Relaxed structures from a DFT study of C on Si's site at the 30° Shockley partial in Si (Fd-3m)

They can include metastable forms and reference structures, such as a clean host or a free molecule. Learned potentials proposed many of the starting structures, and made any amorphous part.

The defect in the perfect supercell (CSi575, charge +2), relaxed in r2SCAN:
576
Lattice="20.0042 -18.8602 0 20.0042 18.8602 0 0 0 15.3993" pbc="T T T"
Si 20.005 -16.503 -0.001
Si 22.227 -15.715 0
Si 15.56 -13.366 0
Si 22.234 -13.355 -0.001
Si 17.782 -12.578 0.001
Si 24.457 -12.567 0
Si 11.114 -10.218 0.001
Si 17.786 -10.217 0
Si 13.337 -9.433 0.002
Si 20.008 -9.431 0.002
Si 13.338 -7.073 0.001
Si 20.014 -7.07 0.001
Si 8.888 -6.289 0.002
Si 15.561 -6.287 0.002
Si 22.239 -6.287 0
Si 8.889 -3.928 0.001
Si 15.56 -3.927 0.001
Si 22.233 -3.927 0
Si 28.905 -3.934 0.004
Si 4.442 -3.144 0.002
Si 11.112 -3.144 0.002
Si 17.782 -3.141 0.002
Si 24.456 -3.145 0.001
Si 4.445 -0.783 0
Si 11.112 -0.783 0.001
Si 17.78 -0.78 0.001
Si 24.453 -0.785 0.001
Si 37.782 -0.79 -0.001
Si 6.666 0.002 0.001
Si 13.335 0.002 0.002
Si 20.004 0.002 0.002
Si 26.676 -0.005 0.001
Si 6.67 2.363 0
Si 13.335 2.362 0.001
Si 20.003 2.362 0.001
Si 26.675 2.355 0
Si 8.89 3.149 0
Si 22.226 3.143 0.002
Si 28.9 3.131 0.001
Si 35.56 3.132 0
Si 15.554 3.152 0.003
Si 8.894 5.51 -0.001
Si 15.553 5.513 0
Si 22.225 5.504 0.001
Si 28.898 5.493 0.001
Si 11.114 6.292 -0.001
Si 17.776 6.292 0.001
Si 24.448 6.285 0.002
Si 31.119 6.281 0.002
Si 24.447 8.645 0.001
Si 19.996 9.431 0.001
Si 26.671 9.426 0.002
Si 19.992 11.791 0
Si 26.668 11.787 0.001
Si 22.217 12.573 0.003
Si 22.224 14.933 0.001
Si 17.777 15.714 -0.001
Si 20 18.858 0
Si 32.225 -6.284 1.834
Si 18.893 -15.719 1.926
Si 18.898 -13.358 1.925
Si 25.564 -13.355 1.924
Si 14.449 -12.58 1.926
Si 21.12 -12.572 1.925
Si 14.45 -10.219 1.925
Si 21.125 -10.211 1.924
Si 27.791 -10.21 1.923
Si 16.673 -9.433 1.927
Si 23.35 -9.427 1.923
Si 10 -7.073 1.927
Si 16.676 -7.072 1.926
Si 23.372 -7.068 1.913
Si 30.011 -7.063 1.923
Si 12.225 -6.288 1.928
Si 18.899 -6.286 1.926
Si 25.607 -6.288 1.904
Si 5.554 -3.929 1.926
Si 12.225 -3.928 1.926
Si 18.895 -3.925 1.926
Si 25.571 -3.93 1.923
Si 32.224 -3.935 1.922
Si 34.446 -3.151 1.92
Si 7.777 -3.143 1.927
Si 14.447 -3.143 1.928
Si 21.119 -3.143 1.927
Si 27.79 -3.148 1.926
Si 1.107 -0.786 1.924
Si 7.778 -0.782 1.925
Si 14.447 -0.782 1.926
Si 21.117 -0.782 1.926
Si 27.79 -0.791 1.923
Si 34.452 -0.793 1.923
Si 3.33 -0.001 1.925
Si 10 0.004 1.926
Si 16.668 0.005 1.928
Si 23.34 -0.001 1.927
Si 30.023 -0.043 1.905
Si 36.672 -0.005 1.926
Si 30.016 2.327 1.914
Si 3.334 2.359 1.925
Si 10.002 2.365 1.924
Si 16.666 2.367 1.926
Si 23.338 2.359 1.926
Si 36.675 2.355 1.925
Si 5.556 3.145 1.926
Si 18.89 3.147 1.927
Si 25.562 3.14 1.926
Si 32.231 3.131 1.923
Si 12.223 3.151 1.925
Si 12.223 5.512 1.922
Si 18.888 5.508 1.925
Si 25.561 5.5 1.926
Si 32.231 5.493 1.924
Si 7.781 6.291 1.925
Si 14.43 6.332 1.905
Si 21.112 6.288 1.927
Si 27.785 6.28 1.927
Si 21.109 8.648 1.925
Si 27.783 8.641 1.926
Si 14.419 8.708 1.888
Si 10.007 9.437 1.92
Si 16.654 9.44 1.918
Si 23.333 9.429 1.927
Si 30.006 9.426 1.927
Si 16.601 11.795 1.888
Si 23.33 11.789 1.926
Si 18.843 12.573 1.905
Si 25.554 12.571 1.928
Si 18.884 14.931 1.923
Si 21.108 15.714 1.925
Si 17.788 -10.214 3.85
Si 24.456 -10.212 3.85
Si 26.678 -9.429 3.85
Si 20.021 -7.069 3.846
Si 26.683 -7.07 3.849
Si 22.248 -6.287 3.843
Si 22.233 -3.927 3.849
Si 35.557 -3.928 3.847
Si 24.456 -3.147 3.849
Si 4.442 -0.785 3.85
Si 11.112 -0.782 3.85
Si 24.455 -0.786 3.849
Si 31.122 -0.794 3.849
Si 37.784 -0.786 3.85
Si 26.678 -0.004 3.849
Si 6.667 2.36 3.85
Si 13.333 2.366 3.849
Si 26.676 2.355 3.849
Si 33.343 2.353 3.85
Si 28.903 3.124 3.843
Si 15.55 3.166 3.845
Si 8.891 5.506 3.85
Si 15.543 5.533 3.837
Si 28.9 5.488 3.847
Si 11.111 6.292 3.85
Si 17.772 6.296 3.847
Si 11.111 8.652 3.847
Si 17.767 8.655 3.845
Si 13.329 9.443 3.844
Si 19.991 9.434 3.848
Si 13.326 11.797 3.806
Si 19.969 11.793 3.837
Si 15.544 12.574 3.844
Si 22.201 12.572 3.845
Si 22.219 14.932 3.849
Si 17.775 15.715 3.85
Si 20.005 -16.502 3.85
Si 22.227 -15.717 3.851
Si 15.563 -13.36 3.85
Si 22.23 -13.357 3.85
Si 17.785 -12.575 3.851
Si 24.452 -12.572 3.851
Si 11.115 -10.22 3.85
Si 13.338 -9.434 3.852
Si 20.012 -9.429 3.85
Si 13.34 -7.073 3.851
Si 8.885 -6.289 3.853
Si 15.564 -6.288 3.853
Si 28.902 -6.285 3.851
Si 8.889 -3.928 3.851
Si 15.561 -3.927 3.851
Si 28.897 -3.928 3.852
Si 31.119 -3.151 3.852
Si 4.439 -3.146 3.851
Si 11.112 -3.143 3.852
Si 17.783 -3.14 3.853
Si 17.78 -0.778 3.853
Si 6.664 0 3.851
Si 13.334 0.005 3.852
Si 20.004 0.002 3.853
Si 33.342 -0.006 3.85
Si 20.002 2.363 3.852
Si 8.889 3.146 3.851
Si 22.226 3.144 3.853
Si 35.565 3.14 3.851
Si 22.223 5.505 3.852
Si 24.448 6.285 3.853
Si 31.12 6.279 3.851
Si 24.445 8.645 3.852
Si 26.67 9.424 3.853
Si 26.665 11.786 3.853
Si 20.002 18.858 3.851
Si 18.893 -15.718 5.777
Si 18.896 -13.358 5.776
Si 25.562 -13.356 5.775
Si 14.451 -12.577 5.777
Si 21.118 -12.573 5.777
Si 14.452 -10.216 5.776
Si 21.122 -10.213 5.776
Si 27.787 -10.213 5.775
Si 16.676 -9.431 5.777
Si 23.344 -9.429 5.777
Si 10.001 -7.074 5.775
Si 16.682 -7.071 5.776
Si 23.348 -7.07 5.776
Si 30.011 -7.069 5.775
Si 12.225 -6.288 5.777
Si 18.909 -6.287 5.777
Si 25.569 -6.287 5.777
Si 32.229 -6.288 5.777
Si 5.551 -3.929 5.775
Si 12.225 -3.927 5.775
Si 18.898 -3.926 5.776
Si 25.565 -3.928 5.776
Si 32.23 -3.932 5.775
Si 7.775 -3.145 5.776
Si 14.448 -3.141 5.777
Si 21.121 -3.145 5.777
Si 27.786 -3.144 5.777
Si 34.45 -3.146 5.776
Si 1.109 -0.785 5.775
Si 7.776 -0.784 5.775
Si 14.446 -0.78 5.775
Si 21.119 -0.784 5.775
Si 27.787 -0.786 5.776
Si 34.453 -0.788 5.775
Si 3.331 -0.001 5.776
Si 9.999 0.001 5.776
Si 16.665 0.016 5.776
Si 23.343 -0.003 5.777
Si 30.01 -0.008 5.777
Si 36.674 -0.002 5.776
Si 3.334 2.359 5.775
Si 10 2.362 5.775
Si 16.66 2.381 5.775
Si 23.34 2.358 5.775
Si 30.011 2.35 5.776
Si 36.676 2.357 5.775
Si 5.555 3.144 5.776
Si 12.222 3.149 5.776
Si 25.564 3.139 5.777
Si 32.232 3.137 5.777
Si 18.887 3.151 5.776
Si 12.221 5.509 5.775
Si 18.882 5.512 5.775
Si 25.562 5.499 5.775
Si 32.233 5.497 5.776
Si 7.779 6.288 5.776
Si 14.44 6.302 5.776
Si 21.107 6.291 5.776
Si 27.789 6.272 5.777
Si 27.785 8.635 5.776
Si 14.438 8.661 5.775
Si 21.102 8.652 5.775
Si 10.003 9.432 5.776
Si 16.661 9.435 5.776
Si 23.328 9.43 5.776
Si 30.007 9.425 5.777
Si 16.652 11.792 5.775
Si 23.312 11.79 5.775
Si 18.874 12.573 5.776
Si 25.543 12.57 5.776
Si 18.885 14.932 5.775
Si 21.108 15.715 5.776
Si 20.005 -16.502 7.701
Si 22.226 -15.717 7.702
Si 15.562 -13.36 7.701
Si 22.23 -13.357 7.701
Si 17.785 -12.575 7.703
Si 24.451 -12.572 7.702
Si 11.115 -10.22 7.701
Si 17.788 -10.214 7.702
Si 24.456 -10.212 7.701
Si 13.338 -9.434 7.702
Si 20.011 -9.43 7.703
Si 26.678 -9.429 7.703
Si 13.34 -7.073 7.7
Si 20.021 -7.069 7.705
Si 26.683 -7.07 7.702
Si 8.885 -6.289 7.7
Si 15.564 -6.288 7.701
Si 22.249 -6.287 7.711
Si 28.901 -6.286 7.701
Si 8.889 -3.928 7.7
Si 15.561 -3.927 7.7
Si 22.233 -3.927 7.702
Si 28.897 -3.928 7.699
Si 35.557 -3.928 7.703
Si 31.119 -3.151 7.701
Si 4.439 -3.146 7.702
Si 11.112 -3.143 7.701
Si 17.783 -3.139 7.7
Si 24.456 -3.147 7.704
Si 4.442 -0.785 7.701
Si 11.112 -0.782 7.7
Si 17.78 -0.777 7.698
Si 24.455 -0.787 7.702
Si 31.122 -0.794 7.702
Si 37.784 -0.786 7.701
Si 6.664 0 7.702
Si 13.334 0.005 7.701
Si 20.004 0.002 7.7
Si 26.678 -0.004 7.704
Si 33.342 -0.006 7.703
Si 6.667 2.36 7.7
Si 13.333 2.366 7.701
Si 20.002 2.363 7.699
Si 26.676 2.355 7.702
Si 33.343 2.353 7.702
Si 8.889 3.146 7.702
Si 22.226 3.144 7.7
Si 28.904 3.123 7.71
Si 35.564 3.14 7.702
Si 15.55 3.166 7.707
Si 8.891 5.506 7.7
Si 15.543 5.533 7.713
Si 22.223 5.505 7.698
Si 28.9 5.487 7.705
Si 11.111 6.292 7.702
Si 17.772 6.296 7.704
Si 24.447 6.285 7.7
Si 31.12 6.279 7.703
Si 24.445 8.645 7.699
Si 11.112 8.652 7.703
Si 17.767 8.655 7.705
Si 13.33 9.443 7.708
Si 19.991 9.434 7.705
Si 26.67 9.424 7.7
Si 13.325 11.797 7.745
Si 19.969 11.793 7.714
Si 26.665 11.786 7.697
Si 15.544 12.574 7.709
Si 22.201 12.572 7.708
Si 22.219 14.932 7.701
Si 17.775 15.715 7.702
Si 20.001 18.858 7.702
Si 18.893 -15.719 9.627
Si 18.897 -13.358 9.627
Si 25.564 -13.355 9.626
Si 14.449 -12.58 9.628
Si 21.12 -12.572 9.628
Si 14.45 -10.219 9.626
Si 21.125 -10.212 9.627
Si 27.791 -10.21 9.627
Si 16.673 -9.433 9.627
Si 23.349 -9.428 9.63
Si 10 -7.073 9.624
Si 16.676 -7.072 9.626
Si 23.373 -7.068 9.638
Si 30.011 -7.063 9.627
Si 12.225 -6.288 9.625
Si 18.899 -6.286 9.627
Si 25.608 -6.288 9.649
Si 5.554 -3.929 9.624
Si 12.225 -3.928 9.625
Si 18.895 -3.925 9.625
Si 25.57 -3.93 9.629
Si 32.224 -3.935 9.628
Si 34.447 -3.151 9.632
Si 7.777 -3.143 9.626
Si 14.447 -3.143 9.626
Si 21.119 -3.143 9.627
Si 27.79 -3.148 9.627
Si 1.107 -0.786 9.626
Si 7.778 -0.783 9.625
Si 14.447 -0.782 9.624
Si 21.117 -0.782 9.625
Si 27.79 -0.791 9.628
Si 34.452 -0.793 9.627
Si 3.33 -0.001 9.627
Si 10 0.004 9.627
Si 16.668 0.005 9.625
Si 23.34 -0.001 9.627
Si 30.023 -0.044 9.649
Si 36.672 -0.005 9.627
Si 30.017 2.326 9.637
Si 3.334 2.359 9.626
Si 10.002 2.365 9.626
Si 16.666 2.367 9.624
Si 23.338 2.359 9.625
Si 36.675 2.355 9.626
Si 5.556 3.145 9.627
Si 18.89 3.147 9.626
Si 25.562 3.14 9.627
Si 32.231 3.131 9.63
Si 12.223 3.15 9.627
Si 12.223 5.511 9.627
Si 18.888 5.508 9.625
Si 25.561 5.5 9.625
Si 32.231 5.493 9.627
Si 7.781 6.291 9.627
Si 14.43 6.331 9.646
Si 21.111 6.288 9.626
Si 27.785 6.28 9.627
Si 21.109 8.648 9.625
Si 27.783 8.641 9.624
Si 10.007 9.437 9.632
Si 16.654 9.44 9.634
Si 23.333 9.429 9.626
Si 30.006 9.426 9.626
Si 23.33 11.789 9.624
Si 18.843 12.573 9.647
Si 25.554 12.571 9.625
Si 18.884 14.931 9.628
Si 21.108 15.713 9.627
Si 32.224 -6.284 9.719
Si 14.42 8.707 9.661
Si 16.602 11.795 9.662
Si 8.889 -3.929 11.55
Si 28.905 -3.934 11.547
Si 11.112 -0.783 11.55
Si 17.78 -0.78 11.55
Si 13.334 2.362 11.549
Si 20.002 2.362 11.55
Si 15.554 3.152 11.55
Si 15.553 5.513 11.549
Si 22.225 5.504 11.549
Si 24.447 8.645 11.55
Si 26.668 11.787 11.549
Si 22.217 12.573 11.55
Si 22.224 14.933 11.55
Si 20.005 -16.503 11.551
Si 22.227 -15.715 11.552
Si 15.56 -13.366 11.552
Si 22.233 -13.355 11.552
Si 17.782 -12.578 11.552
Si 24.457 -12.567 11.553
Si 11.114 -10.219 11.55
Si 17.785 -10.217 11.551
Si 24.464 -10.208 11.554
Si 13.337 -9.433 11.552
Si 20.008 -9.431 11.552
Si 26.689 -9.421 11.556
Si 13.338 -7.073 11.55
Si 20.014 -7.07 11.551
Si 26.744 -7.067 11.582
Si 8.888 -6.289 11.551
Si 15.561 -6.288 11.551
Si 22.239 -6.287 11.553
Si 28.993 -6.283 11.599
Si 15.56 -3.927 11.55
Si 22.233 -3.927 11.551
Si 35.561 -3.933 11.557
Si 31.147 -3.238 11.599
Si 4.442 -3.144 11.551
Si 11.112 -3.144 11.551
Si 17.782 -3.141 11.551
Si 24.455 -3.145 11.553
Si 31.139 -0.853 11.582
Si 4.445 -0.783 11.55
Si 24.453 -0.785 11.55
Si 37.781 -0.79 11.552
Si 6.666 0.002 11.552
Si 13.335 0.002 11.551
Si 20.004 0.002 11.551
Si 26.676 -0.005 11.553
Si 33.338 -0.02 11.556
Si 33.34 2.343 11.554
Si 6.669 2.363 11.55
Si 26.675 2.354 11.551
Si 8.89 3.149 11.552
Si 22.226 3.143 11.551
Si 28.9 3.131 11.553
Si 35.56 3.132 11.553
Si 8.894 5.51 11.551
Si 28.898 5.493 11.55
Si 11.114 6.292 11.553
Si 17.776 6.292 11.551
Si 24.448 6.285 11.551
Si 31.119 6.281 11.552
Si 11.118 8.65 11.557
Si 17.773 8.652 11.552
Si 19.996 9.431 11.552
Si 26.671 9.426 11.551
Si 13.301 9.515 11.606
Si 19.992 11.791 11.55
Si 15.466 12.578 11.608
Si 17.777 15.714 11.553
Si 20 18.858 11.553
Si 13.173 11.904 11.827
Si 18.881 -15.733 13.476
Si 18.89 -13.369 13.475
Si 25.584 -13.332 13.475
Si 14.448 -12.578 13.476
Si 21.114 -12.578 13.476
Si 14.45 -10.218 13.475
Si 21.12 -10.217 13.475
Si 27.834 -10.156 13.475
Si 16.673 -9.432 13.476
Si 23.343 -9.431 13.476
Si 30.074 -9.346 13.476
Si 10.001 -7.073 13.475
Si 16.675 -7.071 13.475
Si 23.355 -7.071 13.475
Si 30.333 -6.956 13.475
Si 12.224 -6.288 13.476
Si 18.899 -6.286 13.476
Si 25.582 -6.288 13.476
C 32.228 -6.288 13.476
Si 32.23 -4.274 13.475
Si 5.554 -3.929 13.475
Si 12.224 -3.928 13.475
Si 18.895 -3.926 13.475
Si 25.571 -3.929 13.475
Si 27.794 -3.152 13.476
Si 34.395 -3.236 13.476
Si 7.777 -3.144 13.476
Si 14.447 -3.143 13.476
Si 21.118 -3.143 13.476
Si 34.415 -0.852 13.475
Si 1.113 -0.781 13.475
Si 7.778 -0.784 13.475
Si 14.447 -0.782 13.475
Si 21.117 -0.783 13.475
Si 27.789 -0.793 13.475
Si 3.336 0.006 13.476
Si 10 0.001 13.476
Si 16.668 0.005 13.476
Si 23.34 -0.001 13.476
Si 30.014 -0.02 13.476
Si 36.645 -0.041 13.476
Si 30.012 2.342 13.475
Si 36.661 2.329 13.475
Si 3.343 2.369 13.475
Si 10.001 2.361 13.475
Si 16.666 2.367 13.475
Si 23.339 2.359 13.475
Si 12.223 3.145 13.476
Si 18.89 3.146 13.476
Si 25.562 3.14 13.476
Si 32.23 3.135 13.476
Si 5.566 3.161 13.476
Si 12.224 5.503 13.474
Si 18.889 5.507 13.474
Si 25.561 5.5 13.475
Si 32.231 5.496 13.475
Si 7.807 6.328 13.476
Si 14.442 6.293 13.475
Si 21.112 6.288 13.476
Si 27.785 6.279 13.476
Si 21.11 8.648 13.475
Si 27.784 8.641 13.475
Si 14.436 8.651 13.474
Si 16.658 9.438 13.476
Si 23.334 9.429 13.476
Si 30.006 9.426 13.476
Si 16.662 11.799 13.475
Si 23.33 11.789 13.475
Si 18.886 12.576 13.476
Si 25.555 12.571 13.476
Si 18.893 14.934 13.475
Si 21.115 15.719 13.476
Si 13.173 11.904 15.123
Si 13.301 9.515 15.344
Si 15.466 12.578 15.344
Si 24.464 -10.207 15.396
Si 26.689 -9.421 15.396
Si 26.743 -7.067 15.368
Si 28.993 -6.284 15.352
Si 35.561 -3.933 15.393
Si 31.148 -3.236 15.353
Si 31.138 -0.851 15.369
Si 33.338 -0.02 15.396
Si 33.34 2.343 15.397
Si 11.118 8.65 15.392
Si 17.773 8.652 15.397
